Relaxed point defects in SmZnAsO (R-3m)

Each is one defect in a periodic cell, named by the atoms that it adds and removes. Nearby atoms may have rearranged, and its site needn't be the most stable one. Unless it was free, the lattice is the bulk crystal's, which may come from another functional.

One O vacancy (As14O13Sm14Zn14, charge +2), loosely relaxed in r2SCAN:
55
Lattice="-10.0188 -3.4706 0 -8.0151 6.9413 0 -2.0038 -1.1569 -10.4514" pbc="T T T"
O -4.001 -0.154 -9.712
O -13.887 3.546 -9.703
O -10.173 3.551 -9.719
O -10.051 -3.48 -9.58
O -16.021 -0.001 -9.561
O -12.013 0.04 -9.57
O -7.998 -0.024 -9.575
Sm -12.026 -2.326 -9.024
Sm -8.01 -2.314 -9.02
Sm -6.008 1.13 -9.018
Sm -18.044 1.158 -9.025
Sm -14.011 1.162 -9.02
Sm -10.019 1.164 -9.018
Sm -12.023 4.625 -8.799
As -14.019 -1.189 -6.933
As -10.012 -1.176 -6.928
As -6.024 -1.149 -6.883
As -16.037 2.308 -6.937
As -12.013 2.298 -6.881
As -8.03 2.315 -6.939
As -9.997 5.782 -6.903
Zn -12.015 -0.025 -6.153
Zn -14.037 3.465 -6.15
Zn -6.004 3.459 -6.197
Zn -10.003 -3.463 -6.118
Zn -8.038 0.019 -6.105
Zn -3.995 -0.015 -6.109
Zn -10.002 3.48 -6.111
Zn -13.972 -1.184 -4.332
Zn -10.01 -1.166 -4.317
Zn -6.009 -1.137 -4.293
Zn -16.09 2.291 -4.334
Zn -8.029 2.319 -4.321
Zn -12.025 2.377 -4.309
Zn -10.02 5.784 -4.331
As -5.964 3.436 -3.561
As -8.018 0.016 -3.509
As -12.003 0.058 -3.537
As -14.09 3.465 -3.537
As -10.066 -3.478 -3.434
As -3.961 -0.015 -3.43
As -10.015 3.529 -3.427
Sm -12.022 -2.055 -1.542
Sm -12.227 4.515 -1.541
Sm -7.809 4.509 -1.547
Sm -8.067 -2.308 -1.43
Sm -5.992 1.107 -1.431
Sm -14.017 1.151 -1.42
Sm -9.992 1.204 -1.424
O -6.061 -1.206 -0.857
O -10.022 -1.084 -0.859
O -15.993 2.283 -0.863
O -12.052 2.297 -0.861
O -7.947 2.29 -0.86
O -4.015 2.344 -0.86

One O vacancy (As14O13Sm14Zn14, charge +1, atomic moments summing to 0.4 μB), relaxed in r2SCAN:
55
Lattice="-10.0188 -3.4706 0 -8.0151 6.9413 0 -2.0038 -1.1569 -10.4514" pbc="T T T"
O -4.001 -0.07 -9.655
O -13.964 3.506 -9.652
O -10.094 3.514 -9.663
O -10.039 -3.474 -9.585
O -16.029 0.003 -9.571
O -12.019 0.026 -9.58
O -8.006 -0.012 -9.583
Sm -12.024 -2.322 -9.016
Sm -8.013 -2.315 -9.013
Sm -6.012 1.143 -9.015
Sm -18.042 1.159 -9.016
Sm -14.019 1.159 -9.013
Sm -10.021 1.162 -9.013
Sm -12.025 4.628 -8.919
As -14.018 -1.176 -6.935
As -10.019 -1.166 -6.936
As -6.012 -1.16 -6.92
As -16.037 2.31 -6.932
As -12.013 2.312 -6.918
As -8.023 2.309 -6.939
As -10.014 5.78 -6.921
Zn -6.005 3.462 -6.168
Zn -10.017 -3.461 -6.118
Zn -12.018 -0.002 -6.142
Zn -8.022 0.003 -6.123
Zn -4.001 -0.006 -6.113
Zn -14.028 3.466 -6.141
Zn -10.005 3.482 -6.111
Zn -13.991 -1.178 -4.326
Zn -10.016 -1.166 -4.323
Zn -6.007 -1.147 -4.318
Zn -16.062 2.298 -4.327
Zn -12.02 2.349 -4.319
Zn -8.025 2.311 -4.321
Zn -10.019 5.78 -4.313
As -10.041 -3.472 -3.47
As -12.009 0.037 -3.529
As -8.015 0.006 -3.518
As -3.982 -0.01 -3.468
As -5.985 3.447 -3.543
As -14.056 3.471 -3.53
As -10.017 3.501 -3.464
Sm -12.022 -2.148 -1.497
Sm -12.168 4.547 -1.496
Sm -7.867 4.545 -1.499
Sm -8.043 -2.311 -1.435
Sm -5.996 1.135 -1.434
Sm -14.023 1.158 -1.427
Sm -10.002 1.184 -1.431
O -6.046 -1.18 -0.858
O -10.015 -1.114 -0.859
O -16.003 2.299 -0.862
O -12.04 2.294 -0.859
O -7.975 2.293 -0.859
O -4.009 2.335 -0.86

One As vacancy (As13O14Sm14Zn14, charge -3), loosely relaxed in r2SCAN:
55
Lattice="-10.0188 -3.4706 0 -8.0151 6.9413 0 -2.0038 -1.1569 -10.4514" pbc="T T T"
O -9.978 -3.491 -9.605
O -15.981 -0.043 -9.559
O -12.012 -0.026 -9.557
O -8.011 -0.034 -9.558
O -4.069 -0.002 -9.591
O -14.055 3.413 -9.572
O -10.028 3.389 -9.634
Sm -12.026 -2.461 -8.969
Sm -8.008 -2.363 -8.994
Sm -18.031 1.133 -9.001
Sm -13.991 1.117 -8.953
Sm -10.02 1.125 -8.973
Sm -6.031 1.145 -8.969
Sm -12.01 4.609 -8.985
Zn -9.998 5.514 -6.983
As -13.964 -1.35 -6.857
As -10.063 -1.306 -6.876
As -6.107 -1.183 -6.896
As -15.968 2.226 -6.895
As -11.876 2.36 -6.905
As -8.173 2.414 -6.9
Zn -3.907 -0.345 -6.151
Zn -12.04 0.018 -6.199
Zn -8.111 0.048 -6.186
Zn -6.014 3.319 -6.201
Zn -13.96 3.402 -6.184
Zn -10.113 -3.754 -6.137
Zn -10.028 5.75 -4.498
Zn -11.895 2.358 -4.393
Zn -8.129 2.374 -4.38
Zn -10.028 -1.228 -4.291
Zn -6.023 -1.146 -4.298
Zn -16.034 2.312 -4.301
Zn -4.002 2.261 -4.286
As -12.014 0.016 -3.516
As -8.038 0.025 -3.522
As -6.025 3.449 -3.524
As -13.992 3.458 -3.521
As -10.016 -3.494 -3.411
As -4.01 -0.015 -3.416
As -10.019 3.52 -3.417
Sm -8.005 -2.339 -1.452
Sm -14.012 1.136 -1.42
Sm -10.017 1.149 -1.409
Sm -6.005 1.132 -1.428
Sm -2.012 1.129 -1.437
Sm -11.994 4.611 -1.423
Sm -8.035 4.596 -1.448
O -15.987 2.282 -0.853
O -10.008 -1.199 -0.816
O -6.012 -1.171 -0.844
O -8 2.237 -0.834
O -12.022 2.264 -0.82
O -4.036 2.317 -0.834
O -10.013 5.787 -0.825

One As vacancy (As13O14Sm14Zn14, charge +1), loosely relaxed in r2SCAN:
55
Lattice="-10.0188 -3.4706 0 -8.0151 6.9413 0 -2.0038 -1.1569 -10.4514" pbc="T T T"
O -10.068 -3.513 -9.563
O -16.021 -0.012 -9.594
O -12.018 0.008 -9.592
O -8.013 -0.003 -9.571
O -3.938 -0.027 -9.558
O -14.038 3.475 -9.587
O -10.021 3.54 -9.555
Sm -12.009 -2.257 -9.055
Sm -17.981 1.114 -9.056
Sm -8.021 -2.322 -9.004
Sm -5.992 1.142 -9.012
Sm -14.022 1.16 -9.029
Sm -10.013 1.17 -9.007
Sm -12.075 4.605 -9.049
As -13.947 -1.229 -6.917
As -10.045 -1.249 -6.925
As -5.944 -1.116 -6.922
As -16.096 2.253 -6.922
As -11.982 2.398 -6.921
As -8.094 2.372 -6.922
Zn -10.2 -3.616 -6.12
Zn -3.806 -0.108 -6.117
Zn -11.987 0.042 -6.123
Zn -8.037 0.006 -6.116
Zn -5.989 3.383 -6.126
Zn -14.073 3.485 -6.137
Zn -10.018 3.734 -6.13
Zn -10.028 5.774 -4.534
Zn -14.025 -1.166 -4.31
Zn -10.02 -1.17 -4.312
Zn -6.001 -1.141 -4.314
Zn -16.043 2.307 -4.316
Zn -12.016 2.327 -4.317
Zn -8.041 2.313 -4.314
As -10.063 -3.487 -3.547
As -12.017 0.015 -3.523
As -8.012 0.003 -3.524
As -3.965 -0.016 -3.542
As -14.038 3.481 -3.532
As -10.02 3.524 -3.531
As -6.012 3.462 -3.515
Sm -14.003 1.151 -1.462
Sm -10.015 1.176 -1.458
Sm -12.042 4.63 -1.456
Sm -8.01 -2.318 -1.437
Sm -6.016 1.163 -1.426
Sm -1.999 1.155 -1.435
Sm -8.021 4.641 -1.431
O -10.006 -1.139 -0.886
O -16.01 2.299 -0.884
O -12.011 2.321 -0.866
O -10.044 5.774 -0.864
O -6.041 -1.163 -0.843
O -8.009 2.331 -0.849
O -3.999 2.286 -0.849

One As vacancy (As13O14Sm14Zn14, charge -1), relaxed in r2SCAN:
55
Lattice="-10.0188 -3.4706 0 -8.0151 6.9413 0 -2.0038 -1.1569 -10.4514" pbc="T T T"
O -9.937 -3.427 -9.679
O -15.959 0 -9.577
O -3.968 0.044 -9.583
O -12 0.066 -9.574
O -13.977 3.499 -9.556
O -9.977 3.488 -9.576
O -7.968 0.019 -9.549
Sm -11.948 -2.296 -9.067
Sm -17.984 1.199 -9.067
Sm -7.98 -2.312 -9.009
Sm -14 1.2 -8.984
Sm -9.987 1.162 -8.986
Sm -5.966 1.178 -9.009
Sm -11.927 4.684 -9.017
As -10.023 -1.297 -6.941
As -13.915 -1.221 -6.883
As -5.908 -1.098 -6.878
As -16.106 2.299 -6.939
As -11.939 2.415 -6.884
As -8.059 2.392 -6.888
Zn -9.607 6.042 -6.906
Zn -15.959 -0.018 -6.163
Zn -11.909 0.035 -6.15
Zn -14.078 3.46 -6.179
Zn -8.065 -0.016 -6.133
Zn -3.841 -0.064 -5.958
Zn -9.997 3.672 -5.989
Zn -10.011 -1.293 -4.402
Zn -16.117 2.366 -4.41
Zn -10.036 5.793 -4.414
Zn -13.998 -1.133 -4.271
Zn -5.992 -1.134 -4.269
Zn -12.001 2.324 -4.275
Zn -7.998 2.324 -4.283
As -10.059 -3.507 -3.469
As -11.965 0.007 -3.52
As -8.034 0.001 -3.533
As -14.03 3.474 -3.541
As -5.989 3.502 -3.525
As -3.999 0.027 -3.411
As -10.005 3.497 -3.423
Sm -7.994 -2.307 -1.489
Sm -13.976 1.164 -1.441
Sm -9.999 1.196 -1.424
Sm -5.987 1.179 -1.409
Sm -1.954 1.169 -1.447
Sm -11.99 4.661 -1.413
Sm -7.987 4.659 -1.434
O -9.984 -1.119 -0.889
O -5.971 -1.131 -0.859
O -15.973 2.307 -0.889
O -12.009 2.337 -0.838
O -7.973 2.302 -0.839
O -3.989 2.339 -0.842
O -9.988 5.803 -0.82

One As vacancy (As13O14Sm14Zn14, charge -2, atomic moments summing to 0.6 μB), relaxed in r2SCAN:
55
Lattice="-10.0188 -3.4706 0 -8.0151 6.9413 0 -2.0038 -1.1569 -10.4514" pbc="T T T"
O -9.989 -3.5 -9.597
O -15.993 -0.045 -9.564
O -12.023 -0.041 -9.557
O -8.01 -0.045 -9.55
O -4.044 -0.005 -9.587
O -14.053 3.415 -9.574
O -10.029 3.38 -9.649
Sm -12.021 -2.434 -9.012
Sm -8.003 -2.364 -8.999
Sm -18.045 1.114 -9.041
Sm -13.998 1.122 -8.967
Sm -10.028 1.12 -8.983
Sm -6.031 1.139 -8.974
Sm -11.999 4.603 -9.021
Zn -10.001 5.466 -6.952
As -13.95 -1.323 -6.872
As -10.058 -1.303 -6.884
As -6.031 -1.176 -6.89
As -16.042 2.214 -6.894
As -11.902 2.377 -6.915
As -8.172 2.397 -6.911
Zn -12.02 0.038 -6.184
Zn -8.079 0.035 -6.168
Zn -6.021 3.31 -6.186
Zn -14.006 3.397 -6.188
Zn -10.12 -3.672 -6.03
Zn -3.898 -0.214 -6.049
Zn -10.012 5.745 -4.462
Zn -11.907 2.369 -4.404
Zn -8.135 2.365 -4.396
Zn -14.013 -1.195 -4.282
Zn -10.025 -1.215 -4.284
Zn -6.025 -1.16 -4.287
Zn -16.027 2.278 -4.287
As -12.01 0.023 -3.523
As -8.032 0.021 -3.529
As -14.002 3.448 -3.527
As -6.027 3.425 -3.529
As -10.014 -3.493 -3.417
As -4.002 -0.017 -3.431
As -10.021 3.512 -3.43
Sm -8.037 4.58 -1.461
Sm -8.003 -2.343 -1.444
Sm -14.008 1.13 -1.424
Sm -6.004 1.126 -1.412
Sm -2.009 1.131 -1.435
Sm -10.014 1.159 -1.414
Sm -12.002 4.596 -1.427
O -15.995 2.273 -0.872
O -10.008 -1.189 -0.841
O -6.017 -1.181 -0.845
O -7.991 2.231 -0.84
O -12.022 2.267 -0.825
O -4.027 2.306 -0.838
O -10.022 5.778 -0.842

One Sm vacancy (As14O14Sm13Zn14, charge -3), loosely relaxed in r2SCAN:
55
Lattice="-10.0188 -3.4706 0 -8.0151 6.9413 0 -2.0038 -1.1569 -10.4514" pbc="T T T"
O -10.003 -3.448 -9.577
O -16.03 0.004 -9.575
O -12.02 -0.015 -9.579
O -8.044 0.01 -9.579
O -4.017 0.435 -9.633
O -14.411 3.24 -9.647
O -9.638 3.268 -9.642
Sm -12.029 -2.304 -9.016
Sm -8.017 -2.324 -9.015
Sm -14.033 1.146 -9.016
Sm -18.016 1.16 -9.015
Sm -10.013 1.162 -9.018
Sm -6.025 1.171 -9.022
As -5.99 -1.17 -6.989
As -12.016 2.316 -6.973
As -10.031 5.773 -6.966
As -10.014 -1.161 -6.892
As -14.029 -1.15 -6.871
As -16.034 2.314 -6.866
As -8.001 2.308 -6.885
Zn -4.005 -0.022 -6.192
Zn -13.984 3.488 -6.204
Zn -10.036 3.488 -6.197
Zn -10.065 -3.489 -6.112
Zn -12.015 0.048 -6.113
Zn -7.961 -0.023 -6.135
Zn -6.008 3.481 -6.073
Zn -6.015 -1.155 -4.396
Zn -12.015 2.28 -4.382
Zn -10.018 5.789 -4.356
Zn -14.053 -1.164 -4.294
Zn -10.029 -1.166 -4.314
Zn -16.027 2.343 -4.296
Zn -8.041 2.316 -4.315
As -10.022 -3.458 -3.473
As -12.034 -0.022 -3.475
As -8.016 0.002 -3.516
As -4.02 -0.003 -3.518
As -13.99 3.485 -3.523
As -10.036 3.476 -3.521
As -6.038 3.499 -3.468
Sm -7.979 -2.292 -1.433
Sm -10.024 1.129 -1.436
Sm -14.023 1.167 -1.43
Sm -6.041 1.179 -1.433
Sm -11.987 4.649 -1.357
Sm -2.011 1.107 -1.338
Sm -8.063 4.665 -1.347
O -10.03 5.779 -0.969
O -9.947 -1.171 -0.881
O -6.028 -1.084 -0.886
O -11.991 2.241 -0.882
O -8.07 2.265 -0.886
O -4.089 2.323 -0.883
O -15.974 2.383 -0.88

One Zn vacancy (As14O14Sm14Zn13, charge -2), loosely relaxed in r2SCAN:
55
Lattice="-10.0188 -3.4706 0 -8.0151 6.9413 0 -2.0038 -1.1569 -10.4514" pbc="T T T"
O -10.001 -3.463 -9.626
O -16.023 0.002 -9.59
O -12.022 0.021 -9.605
O -8.001 -0.009 -9.604
O -4.033 0.02 -9.621
O -10.016 3.44 -9.621
O -14.024 3.468 -9.592
Sm -12.022 -2.338 -9.044
Sm -8.009 -2.327 -9.035
Sm -10.007 1.141 -9.035
Sm -18.06 1.163 -9.022
Sm -14.021 1.159 -9.011
Sm -6.008 1.155 -9.02
Sm -11.992 4.64 -9.009
As -10.007 5.78 -7.06
As -14.017 -1.2 -6.927
As -10.013 -1.201 -6.935
As -5.986 -1.151 -6.927
As -16.051 2.318 -6.93
As -11.988 2.32 -6.931
As -8.04 2.319 -6.922
Zn -5.998 3.464 -6.151
Zn -12.015 -0.001 -6.145
Zn -8.014 -0.007 -6.14
Zn -14.018 3.463 -6.147
Zn -10.12 -3.537 -6.03
Zn -3.886 -0.078 -6.028
Zn -10.014 3.605 -6.025
Zn -10.016 -1.218 -4.274
Zn -5.974 -1.124 -4.279
Zn -11.952 2.313 -4.28
Zn -8.077 2.338 -4.269
Zn -4.044 2.255 -4.276
Zn -16.063 2.369 -4.281
As -10.082 -3.502 -3.517
As -12.037 -0.007 -3.534
As -8.019 0.006 -3.529
As -3.954 -0.03 -3.515
As -14 3.473 -3.532
As -10.027 3.548 -3.504
As -6.013 3.494 -3.536
Sm -8.034 -2.328 -1.487
Sm -5.989 1.145 -1.486
Sm -2.003 1.143 -1.484
Sm -10.019 1.184 -1.48
Sm -12 4.646 -1.467
Sm -8.038 4.635 -1.485
Sm -14.022 1.163 -1.443
O -10.016 -1.162 -0.885
O -6.003 -1.157 -0.882
O -16.021 2.302 -0.87
O -12.027 2.309 -0.864
O -8.005 2.298 -0.883
O -4.017 2.326 -0.873
O -10.014 5.787 -0.835

One interstitial O atom (As14O15Sm14Zn14, charge -2), loosely relaxed in r2SCAN:
57
Lattice="-10.0188 -3.4706 0 -8.0151 6.9413 0 -2.0038 -1.1569 -10.4514" pbc="T T T"
O -6.023 -1.208 -10.442
O -10.033 -3.547 -9.537
O -16.054 -0.035 -9.535
O -12.028 -0.048 -9.539
O -8.165 0.031 -9.488
O -3.87 0.027 -9.487
O -14.04 3.253 -9.489
O -10.01 3.425 -9.533
Sm -7.897 -2.3 -9.063
Sm -6.028 0.942 -9.063
Sm -12.156 4.645 -9.062
Sm -11.961 -2.351 -8.977
Sm -14.056 1.036 -8.975
Sm -18.04 1.097 -8.974
Sm -10.07 1.152 -8.971
As -14.038 -1.23 -6.899
As -9.992 -1.216 -6.886
As -6.024 -1.213 -6.86
As -16.036 2.281 -6.887
As -12.041 2.268 -6.886
As -7.997 2.258 -6.897
As -10.028 5.701 -6.906
Zn -10.035 -3.524 -6.083
Zn -12.012 -0.056 -6.093
Zn -3.997 -0.06 -6.116
Zn -8.02 -0.027 -6.057
Zn -14.032 3.412 -6.059
Zn -10.013 3.398 -6.08
Zn -6.006 3.438 -6.083
Zn -10.013 -1.224 -4.27
Zn -6.041 -1.212 -4.261
Zn -12.048 2.237 -4.273
Zn -16.047 2.255 -4.264
Zn -8.036 2.283 -4.277
Zn -4.011 2.265 -4.308
Zn -10.029 5.701 -4.309
As -10.058 -3.531 -3.473
As -12.026 -0.075 -3.472
As -4.012 -0.054 -3.522
As -8.016 -0.026 -3.459
As -14.035 3.438 -3.466
As -10.055 3.422 -3.464
As -6.004 3.402 -3.473
Sm -8.101 -2.383 -1.39
Sm -10.025 1.107 -1.386
Sm -14.007 1.181 -1.385
Sm -7.972 4.522 -1.383
Sm -5.875 1.022 -1.302
Sm -2.151 1.027 -1.303
Sm -12.027 4.745 -1.307
O -6.176 -1.301 -0.876
O -4.006 2.438 -0.875
O -9.881 5.637 -0.875
O -10.025 -1.189 -0.826
O -12.007 2.249 -0.825
O -16.037 2.258 -0.821
O -8.043 2.253 -0.82

One interstitial As atom (As15O14Sm14Zn14, charge +1), relaxed in r2SCAN:
57
Lattice="-10.0188 -3.4706 0 -8.0151 6.9413 0 -2.0038 -1.1569 -10.4514" pbc="T T T"
O -10.018 -3.463 -9.598
O -16.018 0.007 -9.603
O -12.012 0.022 -9.6
O -8.002 -0.006 -9.6
O -3.999 -0.001 -9.613
O -14.013 3.492 -9.625
O -10.023 3.487 -9.62
Sm -12.015 4.643 -9.151
Sm -14.02 1.176 -9.055
Sm -5.997 1.155 -9.052
Sm -12.016 -2.296 -9.031
Sm -8.016 -2.323 -9.05
Sm -18.032 1.149 -9.048
Sm -9.992 1.159 -9.048
As -14.042 -1.105 -6.988
As -16.065 2.273 -6.981
As -7.925 2.271 -6.986
As -10.054 -1.117 -6.946
As -6.171 -1.112 -6.909
As -11.958 2.146 -6.94
As -9.848 5.865 -6.899
As -12.048 4.595 -6.325
Zn -9.778 3.397 -6.065
Zn -6.004 3.464 -6.1
Zn -9.89 -3.383 -6.05
Zn -12.047 -0.106 -5.994
Zn -8.146 0.04 -6.022
Zn -4.012 0.201 -6.045
Zn -14.176 3.298 -6.041
Zn -6.044 -1.151 -4.256
Zn -14.028 -1.126 -4.286
Zn -10.024 -1.145 -4.301
Zn -16.066 2.301 -4.298
Zn -7.979 2.296 -4.287
Zn -9.997 5.814 -4.259
Zn -12.006 2.297 -4.24
As -9.997 -3.436 -3.493
As -12.017 -0.005 -3.468
As -8.033 0.015 -3.472
As -4.016 0.032 -3.516
As -14.048 3.455 -3.503
As -9.986 3.473 -3.518
As -6.003 3.483 -3.52
Sm -1.992 1.18 -1.466
Sm -12.024 4.633 -1.483
Sm -8 4.627 -1.469
Sm -8.021 -2.309 -1.434
Sm -14.028 1.166 -1.438
Sm -10.002 1.173 -1.435
Sm -6 1.162 -1.441
O -10.017 5.783 -1.001
O -6.005 -1.16 -0.887
O -10.014 -1.143 -0.865
O -16.025 2.31 -0.872
O -12.018 2.327 -0.887
O -7.99 2.315 -0.877
O -4.004 2.319 -0.879

One interstitial As atom (As15O14Sm14Zn14, charge +3), loosely relaxed in r2SCAN:
57
Lattice="-10.0188 -3.4706 0 -8.0151 6.9413 0 -2.0038 -1.1569 -10.4514" pbc="T T T"
O -10.03 -3.465 -9.571
O -16.028 -0.015 -9.614
O -12.03 0.046 -9.567
O -8.011 -0.008 -9.584
O -3.99 -0.013 -9.562
O -14.02 3.493 -9.569
O -10.022 3.479 -9.583
Sm -18.028 1.139 -9.063
Sm -14.054 1.174 -9.057
Sm -5.996 1.155 -9.065
Sm -12.013 4.628 -9.061
Sm -12.014 -2.283 -9.017
Sm -8.03 -2.312 -9.029
Sm -10.003 1.153 -9.038
As -14.004 -1.029 -6.989
As -7.907 2.231 -6.994
As -16.151 2.285 -6.982
As -6.005 -1.162 -6.872
As -10.017 -1.131 -6.941
As -12.003 2.333 -6.873
As -9.994 5.799 -6.863
Zn -3.996 0.207 -6.267
Zn -14.197 3.371 -6.263
Zn -9.813 3.394 -6.268
Zn -10.002 -3.388 -6.061
Zn -11.982 0 -6.051
Zn -8.046 -0.018 -6.054
Zn -6.008 3.475 -6.113
As -12.025 4.614 -5.232
Zn -14.069 -1.155 -4.403
Zn -16.048 2.24 -4.394
Zn -7.985 2.321 -4.399
Zn -10.021 -1.166 -4.342
Zn -6.2 -1.071 -4.191
Zn -12.029 2.098 -4.181
Zn -9.854 5.885 -4.198
As -4.024 -0.013 -3.583
As -14.042 3.459 -3.597
As -10.028 3.474 -3.586
As -9.903 -3.439 -3.471
As -12.047 -0.131 -3.468
As -8.118 0.076 -3.46
As -6.012 3.447 -3.515
Sm -8.023 -2.292 -1.394
Sm -14.03 1.132 -1.44
Sm -1.981 1.145 -1.398
Sm -10.039 1.165 -1.394
Sm -6.022 1.161 -1.42
Sm -12.031 4.643 -1.394
Sm -8.003 4.628 -1.428
O -6.011 -1.163 -0.873
O -16.019 2.31 -0.887
O -12.039 2.341 -0.894
O -8.019 2.322 -0.874
O -4.003 2.278 -0.889
O -10.022 5.769 -0.885
O -10.022 -1.135 -0.844

One interstitial As atom (As15O14Sm14Zn14, charge -1), loosely relaxed in r2SCAN:
57
Lattice="-10.0188 -3.4706 0 -8.0151 6.9413 0 -2.0038 -1.1569 -10.4514" pbc="T T T"
O -8.091 2.49 -10.28
O -10.04 -3.389 -9.577
O -15.691 0.05 -9.614
O -11.959 -0.018 -9.56
O -4.203 0.243 -9.571
O -14.341 3.402 -9.595
O -8.05 -0.102 -9.54
Sm -4.732 -1.956 -9.068
Sm -17.579 1.215 -9.12
Sm -6.231 1.362 -9.098
As -10.21 4.371 -9.14
Sm -12.117 -2.359 -9.037
Sm -8.185 -2.294 -8.985
Sm -13.855 1.19 -9.01
Sm -9.904 1.204 -9.024
As -14.047 -1.148 -6.961
As -10.125 5.688 -7.04
As -10.14 -1.153 -6.896
As -15.974 2.324 -6.873
As -11.985 2.393 -6.916
As -8.108 2.424 -6.86
As -6.255 -1.042 -6.843
Zn -10.027 -3.513 -6.195
Zn -4.138 0.005 -6.209
Zn -12.106 0.086 -6.13
Zn -8.198 0.117 -6.053
Zn -6.009 3.459 -6.143
Zn -13.994 3.556 -6.123
Zn -10.061 3.524 -5.915
Zn -13.971 -1.127 -4.397
Zn -10.036 -1.155 -4.305
Zn -6.098 -1.144 -4.29
Zn -16.037 2.306 -4.331
Zn -12.02 2.34 -4.324
Zn -8.007 2.367 -4.279
Zn -10.069 5.759 -3.985
As -4.064 0.035 -3.654
As -14.053 3.476 -3.562
As -10.027 -3.485 -3.54
As -12.013 0.035 -3.517
As -8.052 0.059 -3.484
As -5.953 3.473 -3.539
As -9.999 3.476 -3.383
Sm -12.201 4.626 -1.462
Sm -8.042 -2.21 -1.442
Sm -13.959 1.119 -1.45
Sm -10.025 1.176 -1.404
Sm -2.042 1.211 -1.43
Sm -6.036 1.275 -1.371
Sm -7.542 4.538 -1.349
O -3.99 2.278 -0.961
O -15.703 2.546 -0.967
O -10.06 -1.146 -0.86
O -6.101 -1.069 -0.896
O -11.945 2.341 -0.89
O -8.111 2.305 -0.867
O -2.589 -0.899 -0.838

One interstitial As atom (As15O14Sm14Zn14, charge -3), loosely relaxed in r2SCAN:
57
Lattice="-10.0188 -3.4706 0 -8.0151 6.9413 0 -2.0038 -1.1569 -10.4514" pbc="T T T"
O -11.941 -0.01 -9.567
O -4.008 0.004 -9.584
O -8.054 0.076 -9.566
O -10.071 3.408 -9.566
O -10.294 -3.321 -9.515
O -16.013 -0.305 -9.51
O -13.749 3.618 -9.518
Sm -8.042 -2.335 -9.055
Sm -18.023 1.142 -9.063
Sm -14.02 1.175 -9.056
Sm -12.111 -2.252 -9.009
Sm -6.028 1.051 -9.014
Sm -10.018 1.158 -9.009
Sm -11.929 4.668 -9.003
As -14.05 -1.15 -6.914
As -6.011 -1.184 -6.92
As -10.003 -1.149 -6.928
As -16.024 2.325 -6.926
As -12.026 2.298 -6.929
As -8.018 2.326 -6.916
As -9.983 5.794 -6.913
Zn -9.992 -3.445 -6.124
Zn -12.021 -0.009 -6.121
Zn -7.997 0.015 -6.126
Zn -3.999 -0.002 -6.131
Zn -14.02 3.46 -6.09
Zn -10.031 3.477 -6.123
Zn -6.02 3.5 -6.13
Zn -16.041 2.324 -4.362
Zn -14.051 -1.17 -4.331
Zn -10.031 -1.154 -4.335
Zn -6.004 -1.186 -4.325
Zn -12.053 2.288 -4.331
Zn -8.024 2.311 -4.321
Zn -10.011 5.774 -4.329
As -10.019 -3.457 -3.522
As -12.044 -0.01 -3.531
As -7.997 -0.013 -3.541
As -4.006 -0.01 -3.539
As -14.035 3.46 -3.528
As -10.057 3.458 -3.537
As -6.016 3.497 -3.535
Sm -8.027 -2.341 -1.398
Sm -9.935 1.095 -1.445
Sm -13.994 1.179 -1.394
Sm -2.006 1.158 -1.444
Sm -5.998 1.267 -1.443
Sm -8.113 4.584 -1.449
Sm -12.041 4.652 -1.387
O -10.101 -1.146 -0.888
O -6.009 -0.847 -0.942
O -11.761 2.147 -0.939
O -16.304 2.154 -0.936
O -3.974 2.237 -0.89
O -8.018 2.31 -0.869
O -9.97 5.85 -0.886
As -14.03 3.474 0.001

One interstitial As atom (As15O14Sm14Zn14, charge +2, atomic moments summing to 0.6 μB), loosely relaxed in r2SCAN:
57
Lattice="-10.0188 -3.4706 0 -8.0151 6.9413 0 -2.0038 -1.1569 -10.4514" pbc="T T T"
O -10.026 -3.477 -9.594
O -16.02 0.005 -9.614
O -12.013 0.04 -9.59
O -7.981 -0.016 -9.596
O -3.988 -0.002 -9.596
O -14.021 3.49 -9.61
O -10.03 3.473 -9.602
Sm -8.026 -2.329 -9.062
Sm -18.036 1.13 -9.069
Sm -9.975 1.146 -9.058
Sm -14.035 1.179 -9.074
Sm -5.982 1.167 -9.067
Sm -12.019 4.635 -9.134
Sm -12.008 -2.286 -9.044
As -10.033 -1.121 -6.954
As -14.015 -1.039 -7
As -11.979 2.244 -6.955
As -7.897 2.233 -6.996
As -16.134 2.277 -6.986
As -6.079 -1.14 -6.936
As -9.912 5.823 -6.921
Zn -3.973 0.269 -6.091
Zn -14.242 3.299 -6.084
Zn -9.73 3.382 -6.096
Zn -6.006 3.471 -6.09
As -12.042 4.598 -6.096
Zn -9.947 -3.365 -6.039
Zn -12.005 -0.053 -6
Zn -8.097 0.005 -6.018
Zn -10.02 -1.154 -4.311
Zn -14.036 -1.105 -4.309
Zn -16.088 2.287 -4.309
Zn -7.964 2.279 -4.305
Zn -6.06 -1.141 -4.239
Zn -12.018 2.279 -4.185
Zn -9.984 5.814 -4.241
As -4.019 0.039 -3.554
As -10.002 -3.44 -3.493
As -12.014 -0.021 -3.482
As -8.039 0.009 -3.479
As -14.069 3.453 -3.536
As -9.977 3.466 -3.543
As -6.011 3.477 -3.516
Sm -12.024 4.638 -1.463
Sm -8.03 -2.31 -1.425
Sm -14.029 1.155 -1.444
Sm -10.006 1.173 -1.425
Sm -6.001 1.155 -1.433
Sm -1.989 1.169 -1.448
Sm -8.006 4.624 -1.449
O -10.024 5.782 -0.952
O -6.007 -1.171 -0.897
O -10.02 -1.135 -0.868
O -16.03 2.302 -0.886
O -12.02 2.337 -0.902
O -7.989 2.312 -0.882
O -3.995 2.307 -0.888
